Relaxed structures from a DFT study of interstitial H near the interface of SiO2 on Si0.75Ge0.25(110) strained to Si

They can include metastable forms and reference structures, such as a clean host or a free molecule. Learned potentials proposed many of the starting structures, and made any amorphous part.

A periodic cell (Ge24H7O73Si128, charge -1), relaxed in r2SCAN:
232
Lattice="10.8886 0 0 0 11.5491 0 -0.1192 0.8476 31.2664" pbc="T T T"
Si 1.514 4.137 0.478
Si 1.401 7.941 0.483
Si 1.475 0.348 0.588
Si 7.913 2.17 0.645
Si 2.829 6.097 0.632
Si 7.967 6.076 0.635
Si 2.879 2.223 0.744
Si 2.695 9.899 0.652
Si 6.666 4.146 0.844
Si 6.734 8.052 0.837
Si 8.062 9.977 0.838
Si 6.607 0.232 0.894
Si 9.492 2.219 2.447
Si 0.02 4.137 2.413
Si -0.003 0.317 2.49
Si 9.501 6.045 2.455
Ge 0.037 7.966 2.503
Si 9.549 9.928 2.625
Si 3.991 6.087 2.682
Si 3.953 9.923 2.656
Si 5.296 0.276 2.793
Si 4.008 2.215 2.775
Ge 5.364 4.155 2.8
Ge 5.381 8.021 2.773
Si 8.143 2.214 4.447
Si 1.227 0.284 4.527
Si 1.27 4.181 4.463
Si 8.191 6.061 4.476
Si 6.766 0.307 4.603
Ge 2.589 2.22 4.638
Si 6.836 4.151 4.64
Si 2.654 6.069 4.588
Si 1.278 7.959 4.576
Ge 2.631 9.911 4.615
Ge 8.171 9.92 4.59
Si 6.808 7.962 4.654
Si 5.446 0.271 6.55
Si 10.836 0.259 6.493
Ge 9.451 2.186 6.463
Si 5.459 4.159 6.544
Ge 10.854 4.168 6.473
Si 4.067 6.057 6.49
Si 9.48 6.104 6.453
Si 10.849 7.995 6.526
Si 4.068 9.911 6.545
Ge 4.063 2.223 6.577
Si 5.423 7.985 6.557
Si 9.495 9.904 6.57
Ge 8.113 6.074 8.415
Ge 1.332 0.279 8.457
Si 6.779 0.278 8.481
Si 2.691 2.233 8.521
Si 8.116 2.201 8.457
Si 1.321 4.119 8.463
Si 6.763 4.113 8.483
Ge 2.706 6.062 8.461
Si 1.323 8.008 8.459
Si 6.736 8.017 8.515
Si 2.727 9.885 8.487
Si 8.135 9.909 8.491
Si 9.48 2.196 10.385
Si -0.019 4.095 10.4
Si 4.065 6.094 10.421
Ge 9.533 6.071 10.391
Si 0.011 8.027 10.422
Si 9.504 9.908 10.407
Ge 5.397 11.824 10.439
Si 10.848 11.828 10.429
Si 4.001 2.211 10.459
Ge 5.409 4.133 10.452
Si 5.42 7.996 10.473
Si 4.024 9.872 10.46
Si 8.128 2.199 12.317
Si 1.311 4.108 12.347
Si 2.673 2.194 12.393
Si 6.775 4.101 12.41
Ge 2.672 6.071 12.35
Ge 8.131 6.059 12.383
Si 1.301 8.026 12.402
Si 6.737 7.998 12.433
Si 2.703 9.906 12.415
Ge 8.157 9.905 12.384
Si 1.337 11.811 12.354
Si 6.768 11.84 12.397
Si 4.052 2.176 14.304
Ge 9.517 2.221 14.251
Si 5.423 4.077 14.334
Si 0.007 4.157 14.298
Ge 4.095 6.07 14.334
Si 9.524 6.067 14.311
Ge 0.014 11.784 14.348
Si 5.416 11.829 14.323
Si -0.03 7.984 14.355
Si 5.424 8.036 14.398
Si 4.027 9.922 14.39
Si 9.482 9.868 14.374
Si 1.454 4.101 16.161
Ge 8.079 6.055 16.208
Si 2.778 2.17 16.266
Ge 8.202 2.195 16.273
Si 6.738 4.092 16.274
Si 2.73 6.037 16.274
Si 8.079 9.908 16.265
Si 1.353 11.849 16.339
Si 6.755 11.828 16.255
Ge 1.303 7.973 16.369
Si 6.689 8.019 16.398
Si 2.712 9.922 16.385
Si 0.193 4.191 18.085
Si 9.518 5.936 18.068
Si 4.115 2.178 18.219
Si 9.666 2.324 18.186
Si 5.445 4.108 18.25
Si 4.034 5.989 18.219
Si 9.414 9.966 18.174
Si 5.458 11.796 18.216
Si 10.667 7.97 18.264
Si -0.031 11.809 18.267
Si 5.294 7.943 18.389
Si 4.007 9.974 18.392
H 3.19 2.164 19.393
O 8.622 2.749 19.39
O 8.599 5.5 19.371
O 1.051 4.329 19.503
O 6.447 11.736 19.533
O 6.387 4.105 19.612
O 3.101 5.983 19.574
O 8.532 10.105 19.563
O 0.859 11.581 19.633
O 6.108 7.668 19.815
O 3.136 10.287 19.768
Si 7.967 4.123 19.957
Si 1.915 5.331 20.451
Si 0.281 7.922 20.55
Si 7.434 10.864 20.471
Si 1.779 10.652 20.597
O 1.007 6.54 21.019
O 1.092 9.249 21.001
H 9.845 7.966 21.194
Si 6.127 8.189 21.348
O 6.656 9.72 21.303
O 8.29 4.115 21.511
O 8.099 11.902 21.511
O 2.517 4.511 21.691
O 4.646 8.224 22.014
O 1.966 11.468 21.963
O 7.014 7.216 22.31
O 3.117 2.1 22.594
O 4.97 3.982 22.591
Si 3.376 3.687 22.763
Si 7.724 0.835 23.014
O 6.635 2.021 23.009
Si 8.748 4.598 22.968
O 9.209 6.157 23.008
Si 2.115 0.973 23.184
O 9.99 3.713 23.473
Si 8.138 7.279 23.507
Si 6.103 3.414 23.621
Si 4.465 8.346 23.627
O 0.741 1.688 23.665
O 8.43 8.875 23.663
O 9.066 1.269 23.769
O 7.387 4.377 23.841
O 7.037 11.165 23.781
O 3.218 9.284 23.986
Si 10.237 2.283 24.201
O 4.172 6.862 24.224
O 2.954 4.045 24.292
O 5.843 8.937 24.259
Si 7.255 9.72 24.432
O 2.736 11.758 24.465
O 0.816 9.982 24.923
Si 2.4 10.251 25.006
O 5.355 3.252 25.056
O 7.883 6.841 25.062
Si 3.914 3.791 25.587
O 10.135 2.51 25.805
Si 3.655 6.699 25.76
O 2.064 6.972 25.837
H 0.389 9.915 25.808
O 7.631 9.952 25.984
O 10.34 7.114 26.167
O 4.052 5.229 26.321
Si 8.862 6.456 26.308
H 6.683 0.728 26.449
O 9.085 4.851 26.362
O 3.279 2.676 26.549
O 2.898 10.01 26.533
O 4.43 7.84 26.593
Si 0.874 6.926 26.937
Si 9.469 3.405 26.984
Si 6.795 10.927 27.002
O 5.34 10.284 27.168
Si 4.117 9.27 27.291
H 0.2 9.868 27.343
O 8.114 2.773 27.626
O 0.971 5.473 27.623
O 8.161 7.021 27.644
O 1.392 1.246 27.778
Si 2.666 2.209 27.961
O 1.095 7.943 28.144
O 10.453 3.5 28.27
O 7.461 10.971 28.466
O 9.884 11.994 28.554
O 3.768 1.417 28.849
O 2.186 3.516 28.791
Si 0.819 4.382 28.779
Si 0.315 9.258 28.78
O 7.36 4.938 28.908
O 3.9 8.903 28.851
O 9.533 9.376 28.916
Si 7.44 3.341 28.987
Si 7.446 6.536 28.998
Si 0.554 12.092 28.981
O 5.919 2.824 29.072
O 5.951 7.156 29.095
Si 8.909 10.829 29.146
O 1.149 10.632 29.302
Si 4.808 2.031 29.921
Si 4.796 8.004 29.854
O 8.282 2.917 30.32
O 0.589 4.937 30.287
O 8.332 6.921 30.31
O 0.648 1.402 30.372
O 0.424 8.589 30.412
O 3.822 6.995 30.665
O 8.8 11.096 30.739
O 5.54 0.894 30.804
H 3.579 10.799 30.833
O 4.007 3.022 30.92
O 5.539 9.028 30.861
H 5.583 5.033 30.985

A periodic cell (Ge24H7O73Si128, charge +1), relaxed in r2SCAN:
232
Lattice="10.8886 0 0 0 11.5491 0 -0.1192 0.8476 31.2664" pbc="T T T"
Si 1.489 4.058 0.6
Si 7.969 6.074 0.637
Si 1.482 7.876 0.568
Si 1.53 0.314 0.655
Si 7.945 2.149 0.653
Si 2.844 5.991 0.71
Si 2.743 9.862 0.693
Si 2.917 2.201 0.818
Si 6.696 4.124 0.837
Si 6.708 8.027 0.839
Si 8.06 9.942 0.802
Si 6.62 0.22 0.856
Si 0.005 0.287 2.509
Si 9.494 2.183 2.474
Si 0.001 4.105 2.484
Si 9.494 6.018 2.464
Ge 0.018 7.941 2.504
Si 9.533 9.911 2.611
Si 4.021 6.042 2.731
Si 3.987 9.89 2.694
Si 5.346 0.235 2.788
Si 4.064 2.178 2.817
Ge 5.409 4.124 2.809
Ge 5.396 7.987 2.794
Si 1.236 0.26 4.545
Si 8.152 2.181 4.473
Si 1.281 4.15 4.504
Si 8.201 6.04 4.495
Si 6.784 0.273 4.62
Si 2.658 6.041 4.614
Si 1.29 7.937 4.574
Ge 2.638 9.89 4.631
Ge 8.186 9.89 4.601
Ge 2.609 2.191 4.655
Si 6.858 4.125 4.658
Si 6.821 7.937 4.674
Si 10.845 0.238 6.51
Ge 9.46 2.162 6.484
Ge 10.86 4.143 6.501
Si 4.073 6.038 6.511
Si 9.493 6.083 6.465
Si 10.859 7.974 6.527
Si 5.45 0.247 6.559
Ge 4.073 2.2 6.596
Si 5.463 4.139 6.552
Si 5.427 7.965 6.571
Si 4.073 9.89 6.56
Si 9.508 9.882 6.578
Ge 8.115 6.058 8.419
Ge 1.338 0.263 8.471
Si 6.782 0.259 8.488
Si 2.694 2.216 8.533
Si 8.114 2.184 8.467
Si 1.328 4.102 8.482
Si 6.766 4.099 8.49
Ge 2.708 6.046 8.476
Si 1.33 7.991 8.462
Si 6.741 8.001 8.524
Si 2.728 9.869 8.497
Si 8.138 9.892 8.494
Si 9.479 2.185 10.391
Si -0.023 4.083 10.407
Si 4.067 6.082 10.43
Ge 9.534 6.06 10.393
Si 0.008 8.016 10.419
Si 9.505 9.897 10.409
Ge 5.395 11.812 10.442
Si 10.844 11.818 10.436
Si 4.004 2.199 10.466
Ge 5.407 4.122 10.455
Si 5.419 7.985 10.477
Si 4.026 9.861 10.466
Si 8.122 2.191 12.318
Si 1.308 4.101 12.348
Si 2.667 2.187 12.394
Si 6.773 4.094 12.409
Ge 2.665 6.064 12.351
Ge 8.123 6.054 12.377
Si 1.298 8.019 12.396
Si 6.734 7.993 12.433
Si 2.695 9.9 12.413
Ge 8.151 9.899 12.379
Si 1.333 11.806 12.359
Si 6.766 11.833 12.397
Si 4.045 2.173 14.302
Ge 9.506 2.218 14.252
Si 5.413 4.074 14.327
Si -0.006 4.153 14.291
Ge 4.09 6.068 14.328
Si 9.518 6.066 14.299
Si -0.04 7.984 14.344
Ge 0.003 11.784 14.349
Si 5.407 11.827 14.317
Si 5.413 8.036 14.393
Si 4.02 9.923 14.384
Si 9.474 9.868 14.367
Si 1.444 4.102 16.145
Ge 8.062 6.061 16.185
Si 2.764 2.171 16.26
Ge 8.182 2.195 16.268
Si 6.726 4.097 16.265
Si 2.716 6.037 16.26
Ge 1.303 7.978 16.348
Si 8.066 9.913 16.253
Si 6.737 11.829 16.253
Si 1.338 11.854 16.341
Si 6.678 8.024 16.39
Si 2.7 9.931 16.374
Si 9.504 5.951 18.034
Si 0.167 4.199 18.052
Si 4.097 2.19 18.214
Si 9.646 2.333 18.174
Si 5.426 4.119 18.235
Si 4.014 5.995 18.202
Si 10.659 7.982 18.229
Si 9.403 9.975 18.155
Si 5.436 11.807 18.213
Si -0.051 11.823 18.268
Si 5.264 7.954 18.363
Si 3.983 9.983 18.382
O 8.58 5.529 19.342
H 3.175 2.178 19.392
O 8.615 2.768 19.393
O 1.015 4.345 19.481
O 8.508 10.087 19.548
O 6.431 11.755 19.535
O 6.368 4.122 19.602
O 3.083 5.997 19.567
O 0.825 11.599 19.658
O 6.049 7.689 19.821
O 3.097 10.267 19.77
Si 7.95 4.151 19.919
Si 1.879 5.349 20.413
Si 7.426 10.872 20.442
Si 0.247 7.926 20.51
Si 1.742 10.64 20.582
O 0.982 6.556 21.011
O 1.034 9.257 21.032
H 9.809 7.957 21.159
Si 6.074 8.238 21.327
O 6.639 9.749 21.311
O 8.271 4.175 21.482
O 8.121 11.889 21.496
O 2.46 4.514 21.664
O 4.599 8.312 22.031
O 1.939 11.431 21.99
O 6.925 7.266 22.335
O 4.936 4.006 22.535
O 3.09 2.107 22.58
Si 3.345 3.708 22.708
O 6.623 2.057 22.916
Si 8.712 4.649 22.932
Si 7.698 0.863 22.961
O 9.158 6.214 23.031
Si 2.05 1.012 23.125
O 9.952 3.761 23.449
Si 6.085 3.439 23.541
Si 8.061 7.315 23.499
O 0.673 1.698 23.617
Si 4.443 8.371 23.632
O 8.392 8.913 23.686
O 9.015 1.296 23.775
O 7.349 4.416 23.801
O 6.977 11.214 23.75
O 3.173 9.312 24.05
Si 10.183 2.331 24.165
O 2.939 4.065 24.248
O 4.083 6.896 24.204
O 5.778 8.999 24.32
Si 7.205 9.784 24.417
O 2.599 11.82 24.494
H 0.307 9.607 24.773
O 5.35 3.241 24.983
O 7.762 6.89 25.055
Si 2.607 10.359 25.105
O 0.94 9.917 25.438
Si 3.921 3.783 25.516
Si 3.582 6.655 25.731
O 10.124 2.556 25.774
O 1.966 6.856 25.849
O 7.624 10.051 25.959
O 10.251 7.094 26.087
O 8.973 4.868 26.291
O 4.043 5.213 26.276
Si 8.743 6.464 26.274
H 0.838 9.411 26.344
O 3.294 2.675 26.486
H 6.288 12.169 26.494
O 4.294 7.816 26.577
O 3.127 10.18 26.605
Si 9.448 3.46 26.94
Si 0.757 7.027 26.901
Si 6.75 10.896 27.051
Si 4.156 9.181 27.409
O 5.527 9.96 27.485
O 8.161 2.773 27.646
O 8.124 7.056 27.637
O 0.918 8.526 27.585
O 1.392 1.403 27.776
Si 2.671 2.372 27.933
O 10.503 3.716 28.141
O 0.84 5.986 28.099
O 7.559 11.125 28.417
O 2.196 3.767 28.617
O 9.932 12.134 28.583
O 9.698 9.54 28.682
O 3.737 1.567 28.846
Si 0.795 4.548 28.85
O 7.455 4.946 28.916
O 3.757 8.733 28.904
Si 7.483 3.346 29.01
Si 7.432 6.543 29.006
Si 0.378 9.268 28.972
O 1.169 10.675 29.029
Si 0.607 12.203 28.966
O 5.945 2.876 29.089
O 5.902 7.086 29.084
Si 8.975 10.938 29.112
Si 4.804 2.116 29.935
Si 4.751 7.89 29.903
O 8.332 2.891 30.322
O 8.319 7.006 30.289
O 0.608 8.483 30.347
O 0.756 1.369 30.399
O 0.54 4.801 30.418
O 3.811 6.86 30.713
O 8.883 10.947 30.712
O 5.502 0.936 30.785
H 3.572 10.763 30.821
O 3.986 3.099 30.923
O 5.495 8.954 30.858
H 5.625 4.999 30.968

A periodic cell (Ge24H7O73Si128, charge -1), relaxed in r2SCAN:
232
Lattice="10.8886 0 0 0 11.5491 0 -0.1192 0.8476 31.2664" pbc="T T T"
Si 1.505 4.091 0.531
Si 1.524 0.326 0.622
Si 7.943 2.148 0.635
Si 7.97 6.078 0.614
Si 1.473 7.899 0.607
Si 2.859 6.024 0.683
Si 2.741 9.877 0.69
Si 6.63 0.21 0.849
Si 2.914 2.213 0.777
Si 6.699 4.127 0.827
Si 6.699 8.026 0.814
Si 8.067 9.927 0.787
Si 0.019 4.112 2.444
Si 9.499 6.021 2.45
Si 0.012 0.291 2.496
Si 9.502 2.19 2.455
Ge 0.027 7.945 2.541
Si 9.54 9.913 2.603
Si 4.025 6.044 2.716
Si 3.993 9.898 2.685
Si 5.349 0.243 2.781
Si 4.058 2.184 2.79
Ge 5.413 4.125 2.801
Ge 5.398 7.988 2.78
Si 1.241 0.26 4.534
Si 8.164 2.185 4.459
Si 1.285 4.152 4.479
Si 8.209 6.038 4.483
Si 6.789 0.279 4.611
Ge 2.615 2.192 4.639
Si 2.668 6.039 4.604
Si 1.298 7.936 4.593
Ge 2.647 9.892 4.626
Ge 8.191 9.894 4.591
Si 6.863 4.124 4.651
Si 6.827 7.938 4.658
Si 10.855 0.235 6.502
Ge 9.468 2.16 6.474
Ge -0.017 4.141 6.486
Si 5.474 4.135 6.548
Si 4.083 6.033 6.502
Si 9.5 6.079 6.457
Si -0.021 7.971 6.539
Si 5.461 0.247 6.553
Ge 4.078 2.198 6.585
Si 5.438 7.962 6.56
Si 4.083 9.888 6.554
Si 9.514 9.88 6.572
Ge 8.127 6.051 8.415
Ge 1.347 0.256 8.465
Si 6.792 0.254 8.483
Si 2.706 2.21 8.527
Si 8.128 2.179 8.461
Si 1.337 4.096 8.473
Si 6.776 4.091 8.487
Ge 2.721 6.039 8.471
Si 1.34 7.985 8.469
Si 6.751 7.994 8.516
Si 2.742 9.863 8.494
Si 8.149 9.887 8.491
Si 9.491 2.175 10.388
Si -0.008 4.074 10.403
Ge 9.545 6.05 10.393
Si 4.079 6.073 10.429
Si 0.021 8.006 10.427
Si 9.516 9.887 10.409
Si -0.031 11.807 10.433
Ge 5.41 11.802 10.44
Si 4.014 2.189 10.463
Ge 5.421 4.112 10.457
Si 5.434 7.974 10.473
Si 4.038 9.85 10.465
Si 8.137 2.179 12.318
Si 1.322 4.088 12.347
Si 2.683 2.174 12.394
Si 6.785 4.081 12.413
Ge 8.14 6.04 12.382
Ge 2.682 6.051 12.354
Si 1.311 8.006 12.405
Si 6.747 7.979 12.432
Si 2.711 9.886 12.415
Ge 8.167 9.885 12.385
Si 1.347 11.791 12.356
Si 6.779 11.82 12.397
Ge 9.525 2.203 14.249
Si 4.06 2.157 14.305
Si 0.014 4.138 14.294
Si 5.43 4.058 14.336
Ge 4.103 6.052 14.336
Si 9.534 6.05 14.306
Ge 0.021 11.766 14.347
Si 5.423 11.81 14.319
Si -0.02 7.966 14.358
Si 5.43 8.019 14.394
Si 9.49 9.849 14.376
Si 4.033 9.904 14.389
Si 1.461 4.083 16.153
Ge 8.083 6.04 16.196
Si 6.763 11.811 16.248
Si 2.783 2.151 16.265
Ge 8.207 2.177 16.268
Si 6.745 4.076 16.275
Si 2.733 6.02 16.272
Si 8.084 9.89 16.263
Si 1.355 11.832 16.338
Ge 1.308 7.957 16.375
Si 6.691 8.003 16.392
Si 2.717 9.908 16.383
Si 0.191 4.175 18.07
Si 9.523 5.925 18.052
Si 4.121 2.163 18.218
Si 9.67 2.304 18.181
Si 4.036 5.974 18.218
Si 9.413 9.943 18.178
Si 5.468 11.785 18.21
Si 5.449 4.094 18.253
Si 10.674 7.952 18.272
Si -0.032 11.786 18.268
Si 5.291 7.932 18.381
Si 4.013 9.966 18.389
O 8.59 5.49 19.342
H 3.194 2.144 19.389
O 8.619 2.737 19.373
O 1.048 4.314 19.482
O 6.466 11.734 19.516
O 6.39 4.09 19.613
O 3.095 5.966 19.564
O 8.523 10.076 19.56
O 0.865 11.552 19.62
O 6.106 7.666 19.8
O 3.149 10.288 19.759
Si 7.973 4.114 19.947
Si 1.913 5.305 20.443
Si 7.431 10.849 20.47
Si 0.295 7.906 20.565
Si 1.793 10.641 20.601
O 1.006 6.511 21.017
O 1.124 9.225 20.983
H 9.858 7.962 21.201
Si 6.099 8.185 21.339
O 6.622 9.72 21.29
O 8.328 4.118 21.491
O 8.106 11.876 21.509
O 2.511 4.458 21.66
O 1.973 11.476 21.944
O 4.615 8.202 21.985
O 7.004 7.213 22.277
O 3.138 2.066 22.625
O 4.967 3.975 22.556
Si 3.377 3.654 22.744
Si 7.728 0.842 23.002
O 6.613 2.005 22.957
Si 8.763 4.612 22.953
O 9.194 6.177 23.004
Si 2.113 0.938 23.209
O 10.025 3.764 23.463
Si 8.111 7.293 23.486
O 0.742 1.712 23.623
Si 6.106 3.403 23.575
Si 4.424 8.358 23.603
O 9.05 1.355 23.728
O 8.409 8.881 23.653
O 7.395 4.358 23.804
O 7.073 11.187 23.816
O 3.216 9.294 23.986
Si 10.255 2.317 24.171
O 4.158 6.862 24.206
O 5.829 8.938 24.193
O 2.962 4.061 24.264
Si 7.228 9.715 24.421
O 2.68 11.728 24.495
O 5.37 3.253 25.02
O 7.814 6.846 25.035
O 0.752 9.837 24.953
Si 2.247 10.19 25.003
Si 3.935 3.804 25.545
Si 3.647 6.697 25.738
O 10.157 2.568 25.778
O 2.045 6.912 25.843
H 10.225 11.005 25.758
O 7.507 9.876 26.002
O 10.282 7.12 26.104
H 9.723 11.485 26.056
O 9.017 4.874 26.327
O 4.069 5.23 26.298
Si 8.806 6.479 26.267
O 3.3 2.695 26.516
O 2.935 10.039 26.518
H 6.525 12.196 26.463
O 4.411 7.827 26.591
Si 9.475 3.453 26.942
Si 0.815 7.091 26.864
Si 6.724 10.861 27.031
Si 4.054 9.238 27.311
O 5.339 10.182 27.433
O 8.159 2.78 27.63
O 8.13 7.042 27.626
O 1.386 1.356 27.791
O 1.02 8.35 27.845
Si 2.665 2.322 27.934
O 0.878 5.838 27.895
O 10.489 3.635 28.197
O 7.521 10.986 28.436
O 9.893 12.105 28.617
O 2.194 3.684 28.688
O 9.702 9.482 28.701
Si 0.809 4.523 28.789
O 3.74 1.524 28.855
O 7.432 4.942 28.95
O 3.772 8.77 28.862
Si 7.489 3.342 28.99
Si 7.44 6.544 28.984
Si 0.381 9.221 29.011
Si 0.576 12.162 28.963
O 5.959 2.848 29.092
O 5.923 7.103 29.1
O 1.139 10.652 29.136
Si 8.962 10.867 29.088
Si 4.75 7.94 29.843
Si 4.812 2.084 29.917
O 8.332 2.891 30.318
O 8.329 6.994 30.285
O 0.723 1.371 30.398
O 0.565 4.879 30.36
O 0.502 8.532 30.481
O 3.823 6.915 30.701
O 8.87 10.912 30.705
O 5.51 0.915 30.793
O 5.495 8.981 30.844
H 3.58 10.749 30.829
O 4.019 3.075 30.928
H 5.603 5.01 30.982

A periodic cell (Ge24H7O73Si128, net moment 1 μB), relaxed in r2SCAN:
232
Lattice="10.8886 0 0 0 11.5491 0 -0.1192 0.8476 31.2664" pbc="T T T"
Si 1.567 4.11 0.487
Si 1.513 0.329 0.59
Si 7.983 2.178 0.615
Si 7.999 6.095 0.581
Si 2.956 2.192 0.699
Si 2.906 6.05 0.678
Si 1.481 7.899 0.65
Si 2.746 9.882 0.681
Si 6.695 0.217 0.833
Si 6.715 4.15 0.804
Si 6.739 8.05 0.832
Si 8.13 9.929 0.791
Si 9.53 2.217 2.444
Si 0.069 4.123 2.413
Si 9.525 6.029 2.429
Si 0.044 0.311 2.495
Ge 0.052 7.948 2.576
Si 9.582 9.931 2.611
Si 4.064 2.192 2.744
Si 4.059 6.062 2.712
Si 4.009 9.919 2.669
Si 5.38 0.255 2.751
Ge 5.438 4.125 2.782
Ge 5.426 8.002 2.787
Si 8.187 2.198 4.444
Si 1.264 0.283 4.53
Si 1.307 4.17 4.461
Si 8.229 6.044 4.462
Si 6.802 0.3 4.595
Ge 2.647 2.204 4.617
Si 6.875 4.139 4.643
Si 2.697 6.048 4.597
Si 1.324 7.952 4.609
Ge 2.676 9.904 4.621
Ge 8.213 9.91 4.583
Si 6.849 7.957 4.661
Si 9.511 6.096 6.444
Si -0.016 0.247 6.495
Si 5.478 0.262 6.542
Ge 9.48 2.18 6.465
Si 5.49 4.147 6.54
Ge 0.002 4.151 6.469
Si 4.097 6.051 6.502
Si -0.007 7.982 6.543
Ge 4.09 2.218 6.573
Si 5.457 7.974 6.561
Si 4.098 9.908 6.553
Si 9.525 9.9 6.569
Ge 8.141 6.063 8.406
Ge 1.351 0.278 8.464
Si 6.798 0.275 8.478
Si 2.715 2.224 8.515
Si 8.142 2.192 8.456
Si 1.341 4.117 8.466
Si 6.785 4.111 8.482
Ge 2.729 6.054 8.467
Si 1.343 8.005 8.476
Si 6.759 8.014 8.519
Si 2.749 9.878 8.49
Si 8.16 9.902 8.489
Si 9.491 2.196 10.388
Si -0.005 4.089 10.398
Ge 5.424 4.128 10.447
Si 4.077 6.094 10.429
Ge 9.544 6.071 10.393
Si 0.022 8.023 10.431
Si 9.513 9.909 10.415
Si -0.028 11.823 10.433
Ge 5.412 11.818 10.435
Si 4.013 2.211 10.457
Si 5.436 7.99 10.473
Si 4.036 9.872 10.464
Si 8.132 2.197 12.316
Si 1.316 4.111 12.346
Si 2.678 2.191 12.388
Si 6.777 4.104 12.409
Ge 2.679 6.069 12.353
Ge 8.134 6.058 12.38
Si 1.304 8.028 12.41
Si 6.739 8.001 12.437
Si 2.708 9.904 12.416
Ge 8.16 9.904 12.388
Si 1.339 11.813 12.359
Si 6.77 11.844 12.398
Si 4.046 2.179 14.302
Ge 9.51 2.225 14.253
Si 5.416 4.077 14.326
Si 0 4.157 14.29
Ge 4.089 6.075 14.341
Si 9.52 6.073 14.31
Ge 0.007 11.786 14.348
Si 5.411 11.83 14.32
Si -0.034 7.988 14.357
Si 5.421 8.037 14.4
Si 4.022 9.926 14.392
Si 9.473 9.873 14.384
Si 1.438 4.106 16.153
Ge 8.065 6.059 16.198
Si 2.76 2.173 16.258
Ge 8.191 2.197 16.272
Si 6.726 4.097 16.261
Si 2.705 6.043 16.27
Si 8.066 9.913 16.274
Si 6.743 11.835 16.252
Si 1.334 11.856 16.339
Ge 1.284 7.985 16.376
Si 6.676 8.024 16.402
Si 2.698 9.932 16.379
Si 0.171 4.198 18.075
Si 9.498 5.944 18.062
Si 4.091 2.184 18.209
Si 9.647 2.331 18.19
Si 5.414 4.115 18.224
Si 4.004 5.995 18.214
Si 9.386 9.978 18.198
Si 5.445 11.81 18.214
Si 10.64 7.979 18.266
Si -0.051 11.814 18.274
Si 5.259 7.951 18.381
Si 3.993 9.987 18.383
H 3.163 2.172 19.379
O 8.598 2.762 19.382
O 8.567 5.507 19.351
O 1.031 4.333 19.483
O 6.442 11.771 19.518
O 6.353 4.11 19.577
O 3.078 5.979 19.568
O 8.505 10.126 19.583
O 0.849 11.584 19.627
O 6.041 7.687 19.814
O 3.12 10.29 19.752
Si 7.927 4.134 19.944
Si 1.889 5.328 20.448
Si 7.396 10.888 20.487
Si 0.26 7.923 20.552
Si 1.768 10.65 20.593
O 0.979 6.538 21.006
O 1.082 9.246 20.986
H 9.821 7.978 21.186
Si 6.048 8.217 21.349
O 6.574 9.75 21.28
O 8.202 4.135 21.499
O 8.05 11.917 21.541
O 2.471 4.493 21.679
O 4.574 8.244 22.024
O 1.962 11.458 21.956
O 6.954 7.24 22.276
O 3.084 2.09 22.595
O 4.913 4.002 22.597
Si 3.325 3.681 22.767
Si 8.678 4.633 22.948
Si 7.657 0.859 23.042
O 6.569 2.043 23.021
O 9.148 6.187 22.955
Si 2.043 0.988 23.162
O 9.926 3.743 23.416
O 0.646 1.714 23.532
Si 8.086 7.314 23.462
Si 6.045 3.441 23.632
Si 4.39 8.362 23.645
O 8.379 8.918 23.596
O 8.983 1.308 23.82
O 7.331 4.406 23.837
O 6.958 11.183 23.793
O 3.212 9.383 24.007
Si 10.188 2.326 24.155
O 3.99 6.91 24.234
O 2.878 4.028 24.288
O 5.801 8.912 24.25
Si 7.198 9.721 24.403
O 2.548 11.807 24.509
O 0.744 9.974 24.9
O 7.828 6.898 25.012
Si 2.321 10.278 25.026
O 5.295 3.284 25.066
H 0.397 9.102 25.135
Si 3.85 3.838 25.586
O 10.19 2.602 25.754
Si 3.439 6.733 25.774
O 1.864 7.007 25.869
O 10.315 7.261 25.994
O 7.595 9.933 25.955
Si 8.866 6.574 26.238
O 9.091 4.956 26.271
O 3.973 5.279 26.283
H 6.674 12.252 26.54
O 3.23 2.732 26.578
O 4.271 7.861 26.598
O 2.85 10.107 26.554
Si 9.57 3.557 26.911
Si 6.766 10.867 27.004
Si 0.684 6.911 27.129
O 5.312 10.241 27.195
Si 4.028 9.287 27.297
O 8.277 2.873 27.637
O 8.068 7.1 27.554
O 1.439 1.224 27.826
O 1.592 5.654 27.837
O 1.118 8.293 27.944
Si 2.702 2.213 27.996
O 10.645 3.752 28.102
H 10.442 6.497 28.112
O 7.497 10.831 28.453
O 9.89 11.993 28.529
O 9.71 9.385 28.719
O 3.867 1.418 28.81
Si 1.014 4.511 28.782
O 2.227 3.433 28.945
O 7.421 4.997 28.947
Si 7.451 6.601 28.937
O 3.861 8.934 28.882
Si 7.554 3.402 28.975
Si 0.555 12.077 28.975
O 6.049 2.825 29.074
O 5.935 7.171 29.086
Si 0.385 9.124 29.075
Si 8.963 10.772 29.071
O 1.111 10.579 29.226
Si 4.79 8.024 29.837
Si 4.912 2.022 29.876
O 8.4 2.967 30.314
O 0.639 4.944 30.322
O 8.328 7.05 30.255
O 0.626 1.307 30.407
O 0.455 8.487 30.576
O 3.839 7.009 30.683
O 8.897 10.896 30.688
O 5.627 0.861 30.753
H 3.593 10.761 30.828
O 4.117 2.98 30.924
O 5.543 9.031 30.866
H 5.604 5.019 30.972
